Relaxed structures from a DFT study of the hcp Ru(0001) / 11 atomic planes of Ta-terminated rock-salt TaN(111) / hcp Ru(0001) junction

They can include metastable forms and reference structures, such as a clean host or a free molecule. Learned potentials proposed many of the starting structures, and made any amorphous part.

The stack (N15Ru40Ta18), relaxed in r2SCAN under constraints:
73
Lattice="5.4007 0 0 -2.7003 4.6771 0 0 0 48" pbc="T T F"
Ru 0 1.559 6.5
Ru 2.7 1.559 6.5
Ru -1.35 3.898 6.5
Ru 1.35 3.898 6.5
Ru 0 0 8.633
Ru 2.7 0 8.633
Ru -1.35 2.339 8.633
Ru 1.35 2.339 8.633
Ru 0.006 1.553 10.759
Ru 2.704 1.569 10.757
Ru -1.35 3.901 10.77
Ru 1.341 3.9 10.753
Ru 2.685 0.031 12.878
Ru -1.315 2.338 12.871
Ru 1.349 2.343 12.891
Ru 2.679 4.649 12.877
Ru 2.741 1.665 15.038
Ru 1.237 3.877 15.038
Ru 0.098 1.46 15.05
Ru -1.352 3.894 15.056
Ta -0.521 2.36 17.239
Ta 2.215 0.728 17.264
Ta 2.295 3.915 17.269
N 1.318 2.363 18.357
N 4.03 0.742 18.594
N -1.297 3.872 18.682
Ta 0.522 0.875 19.754
Ta 3.014 2.335 19.765
Ta 0.542 3.75 19.89
N 2.249 0.71 21.048
N -0.601 2.208 21.109
N 2.458 3.958 21.058
Ta 1.335 2.389 22.228
Ta 3.966 0.536 22.358
Ta -1.228 3.85 22.451
N 0.426 0.815 23.443
N 3.187 2.175 23.614
N 0.537 3.631 23.801
Ta 2.176 0.553 24.798
Ta 2.433 3.849 24.82
Ta -0.364 2.058 25.039
N 1.601 2.193 26.096
N 3.941 0.457 26.16
N -1.32 3.703 26.21
Ta 0.438 0.679 27.346
Ta 0.465 3.519 27.404
Ta 3.304 2.085 27.503
N 2.276 0.504 28.549
N 2.311 3.701 28.661
N -0.365 2.096 28.836
Ta 4.057 0.562 29.964
Ta 1.451 2.06 29.975
Ta -1.264 3.713 29.971
Ru -0.269 0.512 32.186
Ru 2.311 0.543 32.171
Ru 3.572 2.781 32.174
Ru 0.914 3.001 32.182
Ru 3.676 1.295 34.347
Ru 0.968 1.356 34.342
Ru -0.43 3.659 34.349
Ru 2.304 3.662 34.339
Ru 2.304 0.545 36.449
Ru 5.014 0.546 36.466
Ru 0.948 2.891 36.466
Ru 3.65 2.875 36.463
Ru 0.952 1.322 38.589
Ru 3.652 1.322 38.589
Ru -0.398 3.661 38.589
Ru 2.302 3.661 38.589
Ru 2.302 0.543 40.721
Ru 5.002 0.543 40.721
Ru 0.952 2.881 40.721
Ru 3.652 2.881 40.721

The stack (N15Ru40Ta18), relaxed in r2SCAN under constraints:
73
Lattice="5.4007 0 0 -2.7003 4.6771 0 0 0 48" pbc="T T F"
Ru 0 1.559 6.5
Ru 2.7 1.559 6.5
Ru -1.35 3.898 6.5
Ru 1.35 3.898 6.5
Ru 0 0 8.633
Ru 2.7 0 8.633
Ru -1.35 2.339 8.633
Ru 1.35 2.339 8.633
Ru -0.008 1.56 10.759
Ru 2.7 1.562 10.77
Ru -1.345 3.908 10.756
Ru 1.354 3.892 10.753
Ru 2.733 0.001 12.876
Ru 1.332 2.311 12.878
Ru -1.364 2.374 12.872
Ru 2.7 4.676 12.888
Ru -0.126 1.541 15.047
Ru 1.42 3.818 15.029
Ru -1.318 4.027 15.043
Ru 2.708 1.552 15.058
Ta 0.992 1.555 17.234
Ta 3.601 0.05 17.275
Ta -1.757 3.047 17.259
N -2.64 4.637 18.405
N 0.036 3.077 18.568
N 2.669 1.712 18.672
Ta 1.833 0.054 19.722
Ta 4.521 1.424 19.755
Ta 1.804 3.322 19.912
N -1.683 3.13 20.901
N 0.858 1.654 21.084
N 3.393 0.113 21.212
Ta 2.623 4.651 22.239
Ta 2.668 1.842 22.316
Ta -0.186 3.173 22.463
N 1.659 0.256 23.486
N 4.413 1.44 23.659
N 1.678 3.152 23.69
Ta -1.792 3.213 24.784
Ta 0.631 4.595 24.861
Ta 0.791 1.549 25.032
N 2.774 1.612 26.068
N 2.454 4.566 26.131
N -0.196 3.126 26.261
Ta 1.61 0.133 27.337
Ta 1.648 2.945 27.376
Ta 4.444 1.523 27.496
N 0.74 4.599 28.54
N 3.461 3.149 28.659
N 0.784 1.544 28.814
Ta 5.199 0.013 29.97
Ta 2.597 1.5 29.965
Ta -0.122 3.154 29.957
Ru -0.677 2.225 32.162
Ru 2.066 2.444 32.174
Ru -1.818 4.629 32.183
Ru 0.761 4.662 32.163
Ru 4.826 0.738 34.34
Ru 2.121 0.799 34.338
Ru 0.721 3.1 34.339
Ru 3.454 3.103 34.332
Ru 0.756 4.665 36.442
Ru -0.599 2.318 36.455
Ru 2.1 2.334 36.46
Ru -1.935 4.665 36.458
Ru 2.105 0.766 38.581
Ru 4.806 0.766 38.581
Ru 0.755 3.105 38.581
Ru 3.456 3.105 38.581
Ru -0.595 2.325 40.714
Ru 2.105 2.325 40.714
Ru -1.945 4.664 40.714
Ru 0.755 4.664 40.714

The stack (N15Ru40Ta18), relaxed in r2SCAN under constraints:
73
Lattice="5.4007 0 0 -2.7003 4.6771 0 0 0 48" pbc="T T F"
Ru 0 1.559 6.5
Ru 2.7 1.559 6.5
Ru -1.35 3.898 6.5
Ru 1.35 3.898 6.5
Ru 0 0 8.633
Ru 2.7 0 8.633
Ru -1.35 2.339 8.633
Ru 1.35 2.339 8.633
Ru 0.003 1.564 10.77
Ru 2.712 1.562 10.753
Ru -1.351 3.91 10.755
Ru 1.349 3.894 10.76
Ru 2.705 0.006 12.887
Ru 5.372 0.002 12.871
Ru 1.377 2.315 12.875
Ru -1.327 2.373 12.877
Ru 2.822 1.542 15.03
Ru 1.267 3.81 15.049
Ru -1.383 4.01 15.041
Ru 0.019 1.566 15.055
Ta 4.601 0.026 17.243
Ta 1.784 1.576 17.267
Ta -0.828 3.068 17.259
N 2.76 0.017 18.364
N 2.781 3.108 18.569
N -0.044 1.522 18.689
Ta 0.902 3.184 19.702
Ta 1.083 0.021 19.806
Ta 3.514 1.429 19.88
N -0.907 3.079 21.023
N 1.963 4.565 21.038
N 1.617 1.658 21.144
Ta 2.745 0.058 22.212
Ta -0.234 1.558 22.381
Ta 2.741 3 22.431
N 0.92 0.038 23.418
N 0.825 3.047 23.613
N 3.41 1.366 23.797
Ta -1.107 3.086 24.785
Ta 1.877 4.542 24.853
Ta 1.588 1.346 24.998
N 0.012 4.427 26.101
N -0.329 1.53 26.166
N 2.57 2.992 26.192
Ta -1.886 4.666 27.349
Ta 3.287 1.387 27.438
Ta 0.776 2.848 27.483
N -1.102 2.991 28.546
N 1.671 4.525 28.634
N 1.638 1.377 28.872
Ta -0.198 1.436 29.957
Ta 2.596 2.973 29.975
Ta -0.159 4.451 29.983
Ru 0.358 0.539 32.192
Ru 3.023 0.75 32.181
Ru 1.515 2.942 32.183
Ru -1.063 2.961 32.172
Ru 1.635 1.402 34.337
Ru 4.373 1.401 34.349
Ru 2.968 3.712 34.351
Ru 0.27 3.773 34.356
Ru 0.291 0.617 36.473
Ru 2.992 0.632 36.469
Ru -1.065 2.963 36.457
Ru 1.627 2.962 36.469
Ru 1.637 1.402 38.594
Ru 4.337 1.402 38.594
Ru 0.286 3.74 38.594
Ru 2.987 3.74 38.594
Ru 0.286 0.622 40.726
Ru 2.987 0.622 40.726
Ru -1.064 2.961 40.726
Ru 1.637 2.961 40.726

One of the parted halves (N15Ru20Ta18), relaxed in r2SCAN with the first 8 atoms held:
53
Lattice="5.4007 0 0 -2.7003 4.6771 0 0 0 48" pbc="T T F"
Ru 0 1.559 6.5
Ru 2.7 1.559 6.5
Ru -1.35 3.898 6.5
Ru 1.35 3.898 6.5
Ru 0 0 8.633
Ru 2.7 0 8.633
Ru -1.35 2.339 8.633
Ru 1.35 2.339 8.633
Ru 0 1.563 10.77
Ru 2.71 1.562 10.753
Ru -1.353 3.909 10.755
Ru 1.346 3.893 10.76
Ru 2.7 0.003 12.888
Ru 5.366 0 12.871
Ru 1.372 2.312 12.874
Ru -1.334 2.37 12.879
Ru 2.811 1.538 15.03
Ru -1.393 4.007 15.039
Ru 0.009 1.562 15.055
Ru 1.258 3.805 15.051
Ta 4.583 0.02 17.242
Ta 1.771 1.569 17.273
Ta -0.845 3.058 17.254
N 2.736 0.008 18.371
N 2.775 3.108 18.568
N -0.065 1.511 18.688
Ta 0.895 3.167 19.676
Ta 1.064 0.022 19.822
Ta 3.497 1.425 19.886
N -0.92 3.075 21.015
N 1.936 4.552 21.048
N 1.607 1.664 21.142
Ta 2.721 0.055 22.203
Ta -0.245 1.567 22.374
Ta 2.724 2.986 22.438
N 0.882 0.022 23.408
N 0.826 3.039 23.62
N 3.462 1.324 23.792
Ta -1.1 3.067 24.77
Ta 1.893 4.494 24.918
Ta 1.621 1.3 24.959
N -0.216 1.57 26.063
N 2.617 2.832 26.242
N 0.02 4.436 26.177
Ta -1.922 4.586 27.302
Ta 3.633 1.313 27.521
Ta 0.817 2.769 27.525
N -1.055 3.056 28.585
N 1.862 1.235 28.704
N 1.758 4.313 28.666
Ta -0.027 1.281 29.777
Ta 2.706 2.814 29.919
Ta -0.008 4.356 29.927

One of the parted halves (Ru20), relaxed in r2SCAN with the first 8 atoms held:
20
Lattice="5.4007 0 0 -2.7003 4.6771 0 0 0 48" pbc="T T F"
Ru 1.637 1.402 38.594
Ru 4.337 1.402 38.594
Ru 0.286 3.74 38.594
Ru 2.987 3.74 38.594
Ru 0.286 0.622 40.726
Ru 2.987 0.622 40.726
Ru -1.064 2.961 40.726
Ru 1.637 2.961 40.726
Ru 0.286 0.624 32.257
Ru 2.986 0.624 32.257
Ru -1.065 2.962 32.258
Ru 1.636 2.962 32.258
Ru 1.636 1.402 34.31
Ru 4.337 1.402 34.311
Ru 0.286 3.74 34.311
Ru 2.987 3.74 34.311
Ru 0.286 0.627 36.46
Ru 2.986 0.627 36.46
Ru -1.064 2.966 36.46
Ru 1.636 2.966 36.46
